Relaxed structures from a DFT study of Sb on Al's site in RuAl (Pm-3m)

They can include metastable forms and reference structures, such as a clean host or a free molecule. Learned potentials proposed many of the starting structures, and made any amorphous part.

A periodic cell (Al63Ru64Sb), relaxed in PBEsol:
128
Lattice="11.9032 0 0 0 11.9032 0 0 0 11.9032" pbc="T T T"
Ru 5.956 5.955 -0.001
Ru 8.926 5.955 -0.001
Ru 5.956 8.925 -0.001
Ru 8.926 8.925 -0.001
Sb 1.49 1.488 1.487
Al 4.523 1.488 1.487
Al 7.441 1.488 1.487
Al 10.359 1.488 1.487
Al 1.489 4.521 1.487
Al 4.472 4.471 1.487
Al 7.441 4.465 1.487
Al 10.41 4.471 1.487
Al 1.489 7.44 1.487
Al 4.466 7.44 1.487
Al 7.441 7.44 1.487
Al 10.416 7.44 1.487
Al 1.489 10.358 1.487
Al 4.472 10.409 1.487
Al 7.441 10.415 1.487
Al 10.41 10.409 1.487
Ru 2.993 2.992 2.991
Ru 5.957 2.983 2.981
Ru 8.925 2.983 2.981
Ru 11.889 2.992 2.99
Ru 2.984 5.956 2.981
Ru 5.956 5.955 2.974
Ru 8.926 5.955 2.975
Ru 11.898 5.956 2.981
Ru 2.984 8.924 2.981
Ru 5.956 8.925 2.974
Ru 8.926 8.925 2.975
Ru 11.898 8.924 2.981
Ru 2.993 11.888 2.991
Ru 5.957 11.897 2.981
Ru 8.925 11.897 2.981
Ru 11.889 11.888 2.99
Al 1.489 1.488 4.52
Al 4.472 1.488 4.469
Al 7.441 1.488 4.463
Al 10.41 1.488 4.469
Al 1.489 4.471 4.469
Al 4.477 4.476 4.474
Al 7.441 4.468 4.467
Al 10.405 4.476 4.474
Al 1.489 7.44 4.463
Al 4.47 7.44 4.467
Al 7.441 7.44 4.463
Al 10.412 7.44 4.467
Al 1.489 10.409 4.469
Al 4.477 10.404 4.474
Al 7.441 10.411 4.467
Al 10.405 10.404 4.474
Ru 5.956 0 5.953
Ru 8.926 0 5.953
Ru 2.984 2.983 5.954
Ru 5.956 2.976 5.953
Ru 8.926 2.976 5.953
Ru 11.898 2.983 5.955
Ru 0.002 5.955 5.953
Ru 2.977 5.955 5.953
Ru 5.956 5.955 5.954
Ru 8.926 5.955 5.954
Ru 0.002 8.925 5.953
Ru 2.977 8.925 5.953
Ru 5.956 8.924 5.954
Ru 8.926 8.924 5.954
Ru 2.984 11.897 5.954
Ru 11.898 11.897 5.955
Al 1.489 1.488 7.438
Al 4.466 1.488 7.438
Al 7.441 1.488 7.438
Al 10.416 1.488 7.438
Al 1.489 4.465 7.438
Al 4.47 4.468 7.438
Al 7.441 4.464 7.438
Al 10.412 4.468 7.438
Al 1.489 7.44 7.438
Al 4.466 7.44 7.438
Al 7.441 7.44 7.438
Al 10.416 7.44 7.438
Al 1.489 10.415 7.438
Al 4.47 10.411 7.438
Al 7.441 10.415 7.438
Al 10.412 10.411 7.438
Ru 5.956 0 8.923
Ru 8.926 0 8.923
Ru 2.984 2.983 8.922
Ru 5.956 2.976 8.923
Ru 8.926 2.976 8.923
Ru 11.898 2.983 8.922
Ru 0.002 5.955 8.923
Ru 2.977 5.955 8.923
Ru 5.956 5.955 8.923
Ru 8.926 5.955 8.923
Ru 0.002 8.925 8.923
Ru 2.977 8.925 8.923
Ru 5.956 8.924 8.923
Ru 8.926 8.924 8.923
Ru 2.984 11.897 8.922
Ru 11.898 11.897 8.922
Al 1.489 1.488 10.357
Al 4.472 1.488 10.407
Al 7.441 1.488 10.413
Al 10.41 1.488 10.407
Al 1.489 4.471 10.407
Al 4.477 4.476 10.402
Al 7.441 4.468 10.41
Al 10.405 4.476 10.402
Al 1.489 7.44 10.413
Al 4.47 7.44 10.41
Al 7.441 7.44 10.414
Al 10.412 7.44 10.41
Al 1.489 10.409 10.407
Al 4.477 10.404 10.402
Al 7.441 10.411 10.41
Al 10.405 10.404 10.402
Ru 2.993 2.992 11.886
Ru 5.957 2.983 11.895
Ru 8.925 2.983 11.895
Ru 11.889 2.992 11.886
Ru 2.984 5.956 11.895
Ru 11.898 5.956 11.895
Ru 2.984 8.924 11.895
Ru 11.898 8.924 11.896
Ru 2.993 11.888 11.886
Ru 5.957 11.897 11.895
Ru 8.925 11.897 11.895
Ru 11.889 11.888 11.886
